Relaxed crystal structures

Y8Ge5As (I-4), relaxed in r2SCAN:
{"group": "I-4", "cell": {"a": 8.818, "c": 8.827}, "sites": [["Y", "8g", 0.0657, 0.1842, 0.3094], ["Y", "8g", 0.0665, 0.3147, 0.9388], ["Ge", "2a", 0, 0, 0], ["Ge", "8g", 0.1258, 0.2498, 0.6241], ["As", "2c", 0, 0.5, 0.25]]}

Sr8Bi5As (I-4), relaxed in r2SCAN:
{"group": "I-4", "cell": {"a": 10.022, "c": 10.118}, "sites": [["Sr", "8g", 0.0687, 0.1923, 0.3021], ["Sr", "8g", 0.0729, 0.327, 0.9542], ["Bi", "2a", 0, 0, 0], ["Bi", "8g", 0.1228, 0.2513, 0.6284], ["As", "2c", 0, 0.5, 0.25]]}

Y8Ge5Se (I-4), relaxed in r2SCAN:
{"group": "I-4", "cell": {"a": 8.81, "c": 8.842}, "sites": [["Y", "8g", 0.0687, 0.3128, 0.9356], ["Y", "8g", 0.0665, 0.1813, 0.3084], ["Ge", "2a", 0, 0, 0], ["Ge", "8g", 0.1274, 0.25, 0.6221], ["Se", "2c", 0, 0.5, 0.25]]}

La4Ge2As (I-42d), relaxed in r2SCAN:
{"group": "I-42d", "cell": {"a": 9.342, "c": 9.323}, "sites": [["La", "16e", 0.0675, 0.1844, 0.3097], ["Ge", "8d", 0.3737, 0.25, 0.125], ["As", "4a", 0, 0, 0]]}

La8Ge5As (I-4), relaxed in r2SCAN:
{"group": "I-4", "cell": {"a": 9.364, "c": 9.355}, "sites": [["La", "8g", 0.0676, 0.1841, 0.309], ["La", "8g", 0.0657, 0.3155, 0.9399], ["Ge", "2a", 0, 0, 0], ["Ge", "8g", 0.1254, 0.249, 0.625], ["As", "2c", 0, 0.5, 0.25]]}
